Relaxed structures: Li2Te

Biaxial strain was applied to Li2Te in the (001) plane. Positive strain is tensile. The atoms and the rest of the lattice relaxed, so that the only stress is the imposed one.

Li2Te (Fm-3m), relaxed in r2SCAN+D3(BJ) (our DFT code):
{"group": "Fm-3m", "cell": {"a": 6.44}, "sites": [["Li", "8c", 0.25, 0.25, 0.25], ["Te", "4a", 0, 0, 0]]}

Li2Te (Fm-3m), relaxed in LC-ωPBE (VASP):
{"group": "Fm-3m", "cell": {"a": 6.43}, "sites": [["Li", "8c", 0.25, 0.25, 0.25], ["Te", "4a", 0, 0, 0]]}

Li2Te (Fm-3m), relaxed in rev-vdW-DF2 (CP2K):
{"group": "Fm-3m", "cell": {"a": 6.483}, "sites": [["Li", "8c", 0.25, 0.25, 0.25], ["Te", "4a", 0, 0, 0]]}

Li2Te (Fm-3m), -0.5% biaxial strain in the (001) plane, relaxed in r2SCAN (our DFT code):
{"group": "I4/mmm", "cell": {"a": 4.582, "c": 6.533}, "sites": [["Li", "4d", 0, 0.5, 0.25], ["Te", "2a", 0, 0, 0]]}

Li2Te (Fm-3m), -0.5% biaxial strain in the (001) plane, relaxed in PBEsol (our DFT code):
{"group": "I4/mmm", "cell": {"a": 4.534, "c": 6.467}, "sites": [["Li", "4d", 0, 0.5, 0.25], ["Te", "2a", 0, 0, 0]]}

Li2Te (Fm-3m), -0.5% biaxial strain in the (001) plane, relaxed in PBEsol+D3(BJ) (GPAW):
{"group": "I4/mmm", "cell": {"a": 4.455, "c": 6.358}, "sites": [["Li", "4d", 0, 0.5, 0.25], ["Te", "2a", 0, 0, 0]]}

Li2Te (Fm-3m), -0.5% biaxial strain in the (001) plane, relaxed in r2SCAN+D3(BJ) (our DFT code):
{"group": "I4/mmm", "cell": {"a": 4.531, "c": 6.462}, "sites": [["Li", "4d", 0, 0.5, 0.25], ["Te", "2a", 0, 0, 0]]}

Li2Te (Fm-3m), -0.5% biaxial strain in the (001) plane, relaxed in HSE06 (our DFT code):
{"group": "I4/mmm", "cell": {"a": 4.56, "c": 6.502}, "sites": [["Li", "4d", 0, 0.5, 0.25], ["Te", "2a", 0, 0, 0]]}

Li2Te (Fm-3m), -0.5% biaxial strain in the (001) plane, relaxed in LC-ωPBE (VASP):
{"group": "I4/mmm", "cell": {"a": 4.524, "c": 6.435}, "sites": [["Li", "4d", 0, 0.5, 0.25], ["Te", "2a", 0, 0, 0]]}

Li2Te (Fm-3m), -0.5% biaxial strain in the (001) plane, relaxed in rev-vdW-DF2 (CP2K):
{"group": "I4/mmm", "cell": {"a": 4.562, "c": 6.505}, "sites": [["Li", "4d", 0, 0.5, 0.25], ["Te", "2a", 0, 0, 0]]}

Li2Te (Fm-3m), -1% biaxial strain in the (001) plane, relaxed in r2SCAN (our DFT code):
{"group": "I4/mmm", "cell": {"a": 4.559, "c": 6.554}, "sites": [["Li", "4d", 0, 0.5, 0.25], ["Te", "2a", 0, 0, 0]]}

Li2Te (Fm-3m), -1% biaxial strain in the (001) plane, relaxed in PBEsol (our DFT code):
{"group": "I4/mmm", "cell": {"a": 4.511, "c": 6.49}, "sites": [["Li", "4d", 0, 0.5, 0.25], ["Te", "2a", 0, 0, 0]]}

Li2Te (Fm-3m), -1% biaxial strain in the (001) plane, relaxed in PBEsol+D3(BJ) (GPAW):
{"group": "I4/mmm", "cell": {"a": 4.433, "c": 6.383}, "sites": [["Li", "4d", 0, 0.5, 0.25], ["Te", "2a", 0, 0, 0]]}

Li2Te (Fm-3m), -1% biaxial strain in the (001) plane, relaxed in r2SCAN+D3(BJ) (our DFT code):
{"group": "I4/mmm", "cell": {"a": 4.508, "c": 6.484}, "sites": [["Li", "4d", 0, 0.5, 0.25], ["Te", "2a", 0, 0, 0]]}

Li2Te (Fm-3m), -1% biaxial strain in the (001) plane, relaxed in HSE06 (our DFT code):
{"group": "I4/mmm", "cell": {"a": 4.537, "c": 6.524}, "sites": [["Li", "4d", 0, 0.5, 0.25], ["Te", "2a", 0, 0, 0]]}

Li2Te (Fm-3m), -1% biaxial strain in the (001) plane, relaxed in LC-ωPBE (VASP):
{"group": "I4/mmm", "cell": {"a": 4.502, "c": 6.479}, "sites": [["Li", "4d", 0, 0.5, 0.25], ["Te", "2a", 0, 0, 0]]}

Li2Te (Fm-3m), -1% biaxial strain in the (001) plane, relaxed in rev-vdW-DF2 (CP2K):
{"group": "I4/mmm", "cell": {"a": 4.539, "c": 6.526}, "sites": [["Li", "4d", 0, 0.5, 0.25], ["Te", "2a", 0, 0, 0]]}

Li2Te (Fm-3m), -1.5% biaxial strain in the (001) plane, relaxed in r2SCAN (our DFT code):
{"group": "I4/mmm", "cell": {"a": 4.536, "c": 6.576}, "sites": [["Li", "4d", 0, 0.5, 0.25], ["Te", "2a", 0, 0, 0]]}

Li2Te (Fm-3m), -1.5% biaxial strain in the (001) plane, relaxed in PBEsol (our DFT code):
{"group": "I4/mmm", "cell": {"a": 4.489, "c": 6.513}, "sites": [["Li", "4d", 0, 0.5, 0.25], ["Te", "2a", 0, 0, 0]]}

Li2Te (Fm-3m), -1.5% biaxial strain in the (001) plane, relaxed in PBEsol+D3(BJ) (GPAW):
{"group": "I4/mmm", "cell": {"a": 4.41, "c": 6.409}, "sites": [["Li", "4d", 0, 0.5, 0.25], ["Te", "2a", 0, 0, 0]]}

Li2Te (Fm-3m), -1.5% biaxial strain in the (001) plane, relaxed in r2SCAN+D3(BJ) (our DFT code):
{"group": "I4/mmm", "cell": {"a": 4.485, "c": 6.506}, "sites": [["Li", "4d", 0, 0.5, 0.25], ["Te", "2a", 0, 0, 0]]}

Li2Te (Fm-3m), -1.5% biaxial strain in the (001) plane, relaxed in HSE06 (our DFT code):
{"group": "I4/mmm", "cell": {"a": 4.514, "c": 6.546}, "sites": [["Li", "4d", 0, 0.5, 0.25], ["Te", "2a", 0, 0, 0]]}

Li2Te (Fm-3m), -1.5% biaxial strain in the (001) plane, relaxed in LC-ωPBE (VASP):
{"group": "I4/mmm", "cell": {"a": 4.479, "c": 6.501}, "sites": [["Li", "4d", 0, 0.5, 0.25], ["Te", "2a", 0, 0, 0]]}

Li2Te (Fm-3m), -1.5% biaxial strain in the (001) plane, relaxed in rev-vdW-DF2 (CP2K):
{"group": "I4/mmm", "cell": {"a": 4.516, "c": 6.548}, "sites": [["Li", "4d", 0, 0.5, 0.25], ["Te", "2a", 0, 0, 0]]}

Li2Te (Fm-3m), -1.5% biaxial strain in the (001) plane, other dimensions held, relaxed in r2SCAN (our DFT code):
{"group": "I4/mmm", "cell": {"a": 4.536, "c": 6.512}, "sites": [["Li", "4d", 0, 0.5, 0.25], ["Te", "2a", 0, 0, 0]]}

Li2Te (Fm-3m), -1.5% biaxial strain in the (001) plane, other dimensions held, relaxed in PBEsol (our DFT code):
{"group": "I4/mmm", "cell": {"a": 4.489, "c": 6.444}, "sites": [["Li", "4d", 0, 0.5, 0.25], ["Te", "2a", 0, 0, 0]]}

Li2Te (Fm-3m), -1.5% biaxial strain in the (001) plane, other dimensions held, relaxed in PBEsol+D3(BJ) (GPAW):
{"group": "I4/mmm", "cell": {"a": 4.41, "c": 6.332}, "sites": [["Li", "4d", 0, 0.5, 0.25], ["Te", "2a", 0, 0, 0]]}

Li2Te (Fm-3m), -1.5% biaxial strain in the (001) plane, other dimensions held, relaxed in r2SCAN+D3(BJ) (our DFT code):
{"group": "I4/mmm", "cell": {"a": 4.485, "c": 6.44}, "sites": [["Li", "4d", 0, 0.5, 0.25], ["Te", "2a", 0, 0, 0]]}

Li2Te (Fm-3m), -1.5% biaxial strain in the (001) plane, other dimensions held, relaxed in HSE06 (our DFT code):
{"group": "I4/mmm", "cell": {"a": 4.514, "c": 6.481}, "sites": [["Li", "4d", 0, 0.5, 0.25], ["Te", "2a", 0, 0, 0]]}

Li2Te (Fm-3m), -1.5% biaxial strain in the (001) plane, other dimensions held, relaxed in LC-ωPBE (VASP):
{"group": "I4/mmm", "cell": {"a": 4.479, "c": 6.431}, "sites": [["Li", "4d", 0, 0.5, 0.25], ["Te", "2a", 0, 0, 0]]}

Li2Te (Fm-3m), -1.5% biaxial strain in the (001) plane, other dimensions held, relaxed in rev-vdW-DF2 (CP2K):
{"group": "I4/mmm", "cell": {"a": 4.516, "c": 6.483}, "sites": [["Li", "4d", 0, 0.5, 0.25], ["Te", "2a", 0, 0, 0]]}
